Relaxed structures from a DFT study of interstitial H in HfO2 (Pca21)

They can include metastable forms, forms that only their symmetry keeps from distorting, and reference structures, such as a clean host or a free molecule. Many lattices were held, and may come from another functional. Learned potentials proposed many of the starting structures, and made any amorphous part.

A supercell with the defect (1 H, 32 Hf and 64 O atoms, charge -1), relaxed in r2SCAN:
97
Lattice="10.4922 0 0 0 5.0301 10.1176 5.2461 -10.0602 0" pbc="T T T"
Hf 5.406 -8.947 0.008
Hf 8.009 -6.245 0.013
Hf 13.286 -6.209 0.01
Hf 5.41 -3.849 0.01
Hf 8.184 -1.194 0.075
H 10.12 -1.279 0.515
O 11.87 -5.235 1.246
O 6.636 -5.227 1.269
O 4.007 -4.813 1.253
O 9.249 -4.814 1.264
O 6.64 -0.226 1.263
O 1.443 -0.135 1.269
O 4.032 0.2 1.263
O 9.157 0.432 1.34
O 5.955 -7.876 1.811
O 11.175 -7.898 1.807
O 8.569 -7.177 1.837
O 11.187 -2.9 1.84
O 3.31 -2.144 1.827
O 13.762 -7.105 1.878
O 5.912 -2.893 1.866
O 8.515 -2.137 1.9
Hf 10.297 -1.134 2.442
Hf 5.068 -6.198 2.516
Hf 10.318 -6.191 2.521
Hf 7.678 -3.875 2.547
Hf 12.935 -3.853 2.515
Hf 5.083 -1.16 2.532
Hf 2.467 1.181 2.546
Hf 7.658 1.199 2.547
O 6.472 -5.226 3.793
O 11.707 -5.207 3.772
O 3.863 -4.801 3.78
O 9.087 -4.844 3.794
O 1.226 -0.2 3.771
O 6.467 -0.186 3.814
O 3.856 0.202 3.803
O 9.085 0.2 3.815
O 15.052 -7.188 4.323
O 9.8 -2.162 4.342
O 1.934 2.159 4.344
O 12.394 -7.872 4.354
O 9.807 -7.193 4.359
O 7.175 -2.864 4.37
O 12.437 -2.876 4.362
O 4.559 -2.143 4.364
Hf 13.287 -6.175 5.005
Hf 5.424 -3.844 5.049
Hf 10.662 -3.84 5.049
Hf 10.663 1.154 5.035
Hf 8.052 -6.213 5.062
Hf 2.801 -1.173 5.059
Hf 8.06 -1.16 5.075
Hf 5.445 1.175 5.103
O 6.654 -5.218 6.305
O 11.902 -5.227 6.302
O 9.28 -4.841 6.319
O 14.517 -4.819 6.31
O 11.91 -0.203 6.319
O 4.04 0.192 6.337
O 6.699 -0.164 6.359
O 9.315 0.194 6.354
O 8.555 2.873 6.734
O 0.745 2.177 6.804
O 5.947 -2.863 6.882
O 11.203 -2.884 6.882
O 3.327 -2.162 6.894
O 8.582 -2.191 6.871
O 5.964 2.16 6.934
O 3.337 2.859 6.881
Hf 15.552 -6.23 7.517
Hf 10.339 -6.194 7.59
Hf 7.692 -3.875 7.58
Hf 12.95 -3.875 7.588
Hf 5.09 -1.166 7.609
Hf 10.314 -1.2 7.605
Hf 2.445 1.167 7.581
Hf 7.781 1.252 7.68
O 6.46 -5.279 8.833
O 11.73 -5.221 8.833
O 9.087 -4.845 8.848
O 11.686 -0.179 8.85
O 14.376 -4.886 8.852
O 6.447 -0.18 8.877
O 9.044 0.058 8.865
O 3.822 0.189 8.856
O 9.586 2.541 9.003
O 7.15 -2.898 9.392
O 12.427 -2.872 9.405
O 4.55 -2.179 9.431
O 9.789 -2.213 9.422
O 1.878 2.177 9.411
O 4.526 2.869 9.413
O 7.147 2.185 9.486
Hf 10.683 -3.897 10.111
Hf 10.645 1.171 10.111
Hf 2.792 3.865 10.115

A supercell with the defect (1 H, 32 Hf and 64 O atoms, charge -1), relaxed in HSE06:
97
Lattice="10.4922 0 0 0 5.0301 10.1176 5.2461 -10.0602 0" pbc="T T T"
Hf 5.403 -8.946 0.016
Hf 10.681 -8.921 0.001
Hf 8.008 -6.247 0.02
Hf 13.287 -6.213 0.018
Hf 10.649 -3.858 0.001
Hf 5.412 -3.842 0.018
Hf 2.79 -1.17 0.004
Hf 8.184 -1.197 0.084
H 10.127 -1.268 0.512
O 11.883 -5.225 1.25
O 6.648 -5.217 1.273
O 4.02 -4.822 1.257
O 9.262 -4.826 1.267
O 6.65 -0.216 1.264
O 1.45 -0.127 1.272
O 4.041 0.189 1.266
O 9.163 0.425 1.352
O 5.962 -7.866 1.798
O 11.185 -7.888 1.798
O 8.578 -7.189 1.825
O 11.198 -2.892 1.828
O 3.319 -2.156 1.815
O 13.771 -7.113 1.867
O 5.923 -2.882 1.854
O 8.527 -2.152 1.886
Hf 10.297 -1.138 2.445
Hf 5.068 -6.202 2.524
Hf 10.318 -6.196 2.529
Hf 12.936 -3.851 2.523
Hf 5.083 -1.163 2.538
Hf 7.677 -3.874 2.556
Hf 2.464 1.184 2.553
Hf 7.661 1.201 2.552
O 6.459 -5.214 3.797
O 11.697 -5.198 3.776
O 9.074 -4.857 3.797
O 3.85 -4.814 3.787
O 1.213 -0.188 3.773
O 6.455 -0.175 3.815
O 3.841 0.189 3.804
O 9.073 0.189 3.821
O 7.171 -7.89 4.332
O 12.388 -7.862 4.346
O 9.798 -7.205 4.348
O 15.044 -7.199 4.312
O 9.792 -2.174 4.33
O 7.166 -2.855 4.359
O 12.429 -2.865 4.35
O 4.551 -2.156 4.351
Hf 13.288 -6.181 5.017
Hf 10.661 1.156 5.041
Hf 8.052 -6.218 5.07
Hf 5.423 -3.842 5.059
Hf 10.663 -3.836 5.056
Hf 2.802 -1.177 5.066
Hf 8.061 -1.165 5.081
Hf 5.447 1.179 5.11
O 6.667 -5.208 6.309
O 11.916 -5.216 6.306
O 9.293 -4.852 6.322
O 14.53 -4.833 6.318
O 11.925 -0.19 6.321
O 4.055 0.18 6.339
O 6.712 -0.152 6.36
O 9.329 0.18 6.354
O 8.567 2.86 6.732
O 0.751 2.186 6.797
O 5.956 -2.851 6.872
O 11.212 -2.871 6.869
O 3.335 -2.174 6.881
O 8.59 -2.201 6.86
O 5.971 2.173 6.921
O 3.344 2.848 6.869
Hf 15.554 -6.236 7.53
Hf 10.337 -6.196 7.597
Hf 7.692 -3.87 7.588
Hf 12.948 -3.87 7.596
Hf 5.089 -1.17 7.617
Hf 10.313 -1.203 7.613
Hf 2.446 1.17 7.587
Hf 7.777 1.253 7.685
O 6.449 -5.267 8.837
O 11.71 -5.202 8.831
O 9.072 -4.856 8.851
O 14.363 -4.894 8.859
O 6.434 -0.169 8.88
O 11.674 -0.17 8.851
O 9.03 0.051 8.865
O 3.81 0.177 8.858
O 9.587 2.538 9.012
O 7.14 -2.887 9.383
O 12.417 -2.859 9.394
O 4.54 -2.19 9.419
O 9.779 -2.222 9.409
O 1.871 2.186 9.399
O 4.517 2.859 9.401
O 7.14 2.198 9.47

A supercell with the defect (1 H, 32 Hf and 64 O atoms, charge -1), relaxed in PBEsol:
97
Lattice="10.4922 0 0 0 5.0301 10.1176 5.2461 -10.0602 0" pbc="T T T"
Hf 5.406 -8.965 0.01
Hf 8.009 -6.248 0.01
Hf 13.29 -6.212 0.009
Hf 5.412 -3.851 0.007
Hf 8.182 -1.189 0.069
H 10.138 -1.237 0.488
O 6.635 -5.228 1.273
O 11.869 -5.235 1.252
O 4.008 -4.813 1.257
O 9.249 -4.815 1.268
O 6.636 -0.226 1.27
O 1.447 -0.137 1.278
O 4.03 0.202 1.27
O 9.151 0.436 1.349
O 5.954 -7.881 1.813
O 11.172 -7.896 1.803
O 8.568 -7.174 1.836
O 11.188 -2.891 1.823
O 3.314 -2.145 1.825
O 13.761 -7.103 1.88
O 5.916 -2.893 1.861
O 8.527 -2.139 1.883
Hf 10.296 -1.126 2.441
Hf 5.067 -6.198 2.514
Hf 10.317 -6.189 2.519
Hf 7.678 -3.874 2.541
Hf 12.932 -3.853 2.51
Hf 5.081 -1.159 2.531
Hf 2.467 1.184 2.547
Hf 7.65 1.201 2.549
O 6.475 -5.227 3.796
O 11.707 -5.206 3.777
O 3.864 -4.797 3.782
O 9.088 -4.841 3.798
O 1.227 -0.201 3.778
O 6.466 -0.187 3.821
O 3.857 0.203 3.81
O 9.084 0.202 3.82
O 15.052 -7.184 4.325
O 9.797 -2.161 4.334
O 1.933 2.157 4.347
O 12.392 -7.871 4.357
O 9.805 -7.192 4.356
O 7.174 -2.863 4.362
O 12.434 -2.876 4.356
O 4.558 -2.143 4.362
Hf 13.289 -6.172 5.003
Hf 5.426 -3.846 5.045
Hf 10.661 -3.839 5.047
Hf 10.663 1.154 5.035
Hf 8.054 -6.211 5.06
Hf 2.802 -1.173 5.058
Hf 8.06 -1.159 5.074
Hf 5.444 1.174 5.105
O 6.652 -5.221 6.309
O 11.899 -5.23 6.307
O 9.278 -4.84 6.324
O 14.514 -4.818 6.311
O 11.907 -0.206 6.325
O 4.038 0.191 6.343
O 6.698 -0.165 6.366
O 9.313 0.195 6.358
O 8.555 2.874 6.736
O 0.743 2.172 6.809
O 5.949 -2.865 6.877
O 11.203 -2.885 6.878
O 3.327 -2.162 6.891
O 8.582 -2.191 6.868
O 5.963 2.157 6.934
O 3.337 2.86 6.878
Hf 15.55 -6.229 7.514
Hf 10.338 -6.194 7.589
Hf 7.69 -3.877 7.579
Hf 12.947 -3.876 7.585
Hf 5.089 -1.17 7.61
Hf 10.314 -1.199 7.603
Hf 2.446 1.165 7.58
Hf 7.778 1.251 7.678
O 6.464 -5.287 8.836
O 11.733 -5.226 8.84
O 14.376 -4.88 8.85
O 9.089 -4.845 8.853
O 6.452 -0.185 8.882
O 11.692 -0.187 8.855
O 9.05 0.064 8.87
O 3.827 0.187 8.861
O 9.589 2.551 9.014
O 7.147 -2.905 9.392
O 12.424 -2.874 9.402
O 4.549 -2.184 9.431
O 9.785 -2.213 9.418
O 1.882 2.171 9.408
O 4.527 2.869 9.41
O 7.148 2.184 9.481
Hf 10.683 -3.899 10.109
Hf 10.647 1.166 10.107
Hf 2.794 3.862 10.114

A supercell with the defect (1 H, 32 Hf and 64 O atoms, charge -1), relaxed in RPBE:
97
Lattice="10.4922 0 0 0 5.0301 10.1176 5.2461 -10.0602 0" pbc="T T T"
Hf 8.011 -6.245 0.002
Hf 8.186 -1.19 0.063
H 10.128 -1.277 0.502
O 11.853 -5.248 1.239
O 3.989 -4.799 1.245
O 6.62 -5.241 1.26
O 9.232 -4.796 1.257
O 6.626 -0.241 1.258
O 1.437 -0.146 1.268
O 4.019 0.217 1.258
O 9.145 0.442 1.322
O 5.941 -7.896 1.833
O 11.155 -7.914 1.822
O 3.294 -2.125 1.848
O 8.551 -7.155 1.857
O 13.744 -7.088 1.899
O 5.895 -2.912 1.886
O 11.168 -2.911 1.854
O 8.502 -2.115 1.914
Hf 10.298 -1.126 2.436
Hf 5.068 -6.196 2.505
Hf 10.317 -6.186 2.51
Hf 7.677 -3.875 2.532
Hf 12.933 -3.854 2.503
Hf 5.082 -1.158 2.523
Hf 2.469 1.181 2.539
Hf 7.651 1.199 2.541
O 6.49 -5.243 3.785
O 11.72 -5.219 3.765
O 3.88 -4.782 3.769
O 9.103 -4.825 3.788
O 1.244 -0.217 3.769
O 6.482 -0.202 3.81
O 3.874 0.219 3.8
O 9.099 0.216 3.804
O 15.069 -7.168 4.34
O 9.823 -7.174 4.376
O 7.192 -2.881 4.385
O 12.451 -2.894 4.38
O 4.575 -2.123 4.386
O 9.816 -2.14 4.361
O 1.952 2.138 4.366
O 7.161 2.171 4.371
Hf 13.289 -6.17 4.989
Hf 5.428 -3.847 5.036
Hf 10.661 -3.843 5.04
Hf 10.664 1.152 5.026
Hf 8.054 -6.209 5.051
Hf 2.8 -1.17 5.051
Hf 8.06 -1.156 5.065
Hf 5.443 1.171 5.095
O 6.639 -5.232 6.297
O 11.884 -5.244 6.296
O 9.264 -4.826 6.313
O 14.499 -4.8 6.298
O 11.888 -0.222 6.317
O 4.02 0.208 6.332
O 9.295 0.212 6.349
O 6.681 -0.181 6.355
O 8.537 2.891 6.74
O 0.733 2.161 6.818
O 5.931 -2.883 6.9
O 11.186 -2.906 6.902
O 8.566 -2.174 6.888
O 3.31 -2.143 6.915
O 3.324 2.879 6.9
O 5.948 2.137 6.956
Hf 15.548 -6.223 7.5
Hf 10.341 -6.192 7.581
Hf 7.691 -3.879 7.57
Hf 12.949 -3.879 7.578
Hf 5.09 -1.164 7.598
Hf 10.315 -1.197 7.595
Hf 2.444 1.165 7.572
Hf 7.781 1.251 7.672
O 6.474 -5.301 8.827
O 11.758 -5.249 8.834
O 14.392 -4.871 8.839
O 9.106 -4.829 8.841
O 11.704 -0.195 8.847
O 6.467 -0.198 8.869
O 9.064 0.071 8.863
O 3.84 0.205 8.85
O 9.585 2.552 8.999
O 7.167 -2.919 9.409
O 12.443 -2.892 9.421
O 9.804 -2.196 9.441
O 1.892 2.16 9.43
O 4.542 2.887 9.433
O 4.567 -2.161 9.451
O 7.16 2.164 9.508
Hf 5.409 -3.923 10.116
Hf 10.687 -3.904 10.099
Hf 13.287 -1.177 10.116
Hf 5.41 1.175 10.115
Hf 10.643 1.173 10.102
Hf 2.794 3.868 10.107
